Relaxed surfaces of MgTe2Cs2 (Ibam)

Miller indices refer to the conventional cell with roughly a = 8.1 Å, b = 15.1 Å, c = 7.1 Å. A slab's termination, or an adsorbate's site, needn't be the most stable one. Unless it was free, the lattice is the bulk crystal's, which may come from another functional.

A (010) slab (8 Cs, 4 Mg and 8 Te atoms), relaxed in r2SCAN+rVV10:
20
Lattice="7.2474 0 0 0 7.9795 0 0 0 28.5004" pbc="T T F"
Cs 3.624 1.433 8.197
Cs 0 6.547 8.197
Te 0 2.475 8.875
Te 3.624 5.505 8.875
Mg 1.812 3.99 10.426
Mg 5.436 3.99 10.426
Te 3.624 2.489 11.973
Te 0 5.491 11.973
Cs 0 1.333 12.669
Cs 3.624 6.646 12.669
Cs 3.624 2.657 15.831
Cs 0 5.323 15.831
Te 0 1.501 16.527
Te 3.624 6.478 16.527
Mg 1.812 0 18.075
Mg 5.436 0 18.075
Te 3.624 1.515 19.626
Te 0 6.465 19.626
Cs 0 2.557 20.303
Cs 3.624 5.423 20.303

A (130) slab (12 Cs, 6 Mg and 12 Te atoms), relaxed in r2SCAN+rVV10:
30
Lattice="7.2474 0 0 3.6237 14.2023 0 0 0 31.6054" pbc="T T F"
Cs 7.247 6.217 8.284
Te 3.624 6.418 9.437
Cs 3.624 10.126 11.004
Te 7.247 8.922 11.067
Mg 1.818 6.799 11.56
Mg 5.429 6.799 11.56
Cs 3.624 3.369 11.936
Te 7.247 4.696 11.926
Cs 7.247 12.404 12.617
Te 3.624 7.218 13.684
Te 3.624 12.975 13.675
Cs 7.247 7.801 14.865
Te 3.624 1.31 15.232
Cs 7.247 2.665 15.176
Mg 5.396 13.45 15.803
Mg 9.099 13.45 15.803
Cs 3.624 10.032 16.429
Te 7.247 11.387 16.373
Cs 3.624 4.897 16.741
Te 7.247 5.48 17.921
Te 3.624 13.925 17.931
Cs 3.624 0.294 18.988
Te 3.624 8.001 19.679
Cs 7.247 9.328 19.669
Mg 1.805 5.898 20.045
Mg 5.442 5.898 20.045
Te 3.624 3.776 20.538
Cs 7.247 2.572 20.601
Te 7.247 6.279 22.168
Cs 3.624 6.48 23.321

A (110) slab (8 Cs, 4 Mg and 8 Te atoms), relaxed in r2SCAN+rVV10:
20
Lattice="7.2474 0 0 3.6237 8.6233 0 0 0 30.2403" pbc="T T F"
Cs 7.247 0.798 8.387
Te 3.624 0.694 9.541
Cs 7.247 5.449 10.325
Te 3.624 6.607 10.948
Mg 1.837 0.015 11.608
Mg 5.41 0.015 11.608
Te 7.247 2.09 12.178
Cs 3.624 3.26 12.805
Te 7.247 7.94 13.663
Cs 3.624 7.881 14.971
Cs 7.247 4.434 15.27
Te 3.624 4.375 16.578
Cs 3.624 0.432 17.436
Te 7.247 1.602 18.062
Mg 1.837 3.677 18.633
Mg 5.41 3.677 18.633
Te 7.247 5.708 19.292
Cs 3.624 6.866 19.916
Te 3.624 2.998 20.699
Cs 7.247 2.894 21.853

A (100) slab (12 Cs, 6 Mg and 12 Te atoms), relaxed in r2SCAN+rVV10:
30
Lattice="7.2474 0 0 0 15.2895 0 0 0 29.6786" pbc="T T F"
Cs 0 5.462 8.378
Cs 3.624 9.828 8.378
Te 3.624 6.122 9.341
Te 0 9.168 9.341
Mg 1.812 7.645 10.883
Mg 5.436 7.645 10.883
Cs 0 2.232 12.253
Cs 3.624 13.058 12.253
Te 0 6.076 12.36
Te 3.624 9.214 12.36
Te 3.624 1.541 13.331
Te 0 13.748 13.331
Cs 3.624 5.347 13.451
Cs 0 9.943 13.451
Mg 1.812 0 14.839
Mg 5.436 0 14.839
Cs 0 5.347 16.228
Cs 3.624 9.943 16.228
Te 0 1.541 16.347
Te 3.624 13.748 16.347
Te 3.624 6.076 17.319
Te 0 9.214 17.319
Cs 3.624 2.232 17.426
Cs 0 13.058 17.426
Mg 1.812 7.645 18.796
Mg 5.436 7.645 18.796
Te 0 6.122 20.338
Te 3.624 9.168 20.338
Cs 3.624 5.462 21.301
Cs 0 9.828 21.301

A (010) slab (12 Cs, 6 Mg and 12 Te atoms), relaxed in r2SCAN+rVV10 with the first 10 atoms held:
30
Lattice="7.2474 0 0 0 7.9795 0 0 0 36.1452" pbc="T T F"
Cs 3.624 2.66 15.835
Cs 0 5.32 15.835
Te 0 1.491 16.516
Te 3.624 6.489 16.516
Mg 1.812 0 18.073
Mg 5.436 0 18.073
Te 3.624 1.491 19.629
Te 0 6.489 19.629
Cs 0 2.66 20.31
Cs 3.624 5.32 20.31
Cs 3.624 1.433 8.197
Cs 0 6.547 8.197
Te 0 2.475 8.875
Te 3.624 5.505 8.875
Mg 1.812 3.99 10.426
Mg 5.436 3.99 10.426
Te 3.624 2.489 11.973
Te 0 5.491 11.973
Cs 0 1.333 12.669
Cs 3.624 6.646 12.669
Cs 3.624 1.333 23.476
Cs 0 6.646 23.476
Te 0 2.489 24.172
Te 3.624 5.491 24.172
Mg 1.812 3.99 25.72
Mg 5.436 3.99 25.72
Te 3.624 2.475 27.27
Te 0 5.505 27.27
Cs 0 1.433 27.948
Cs 3.624 6.547 27.948
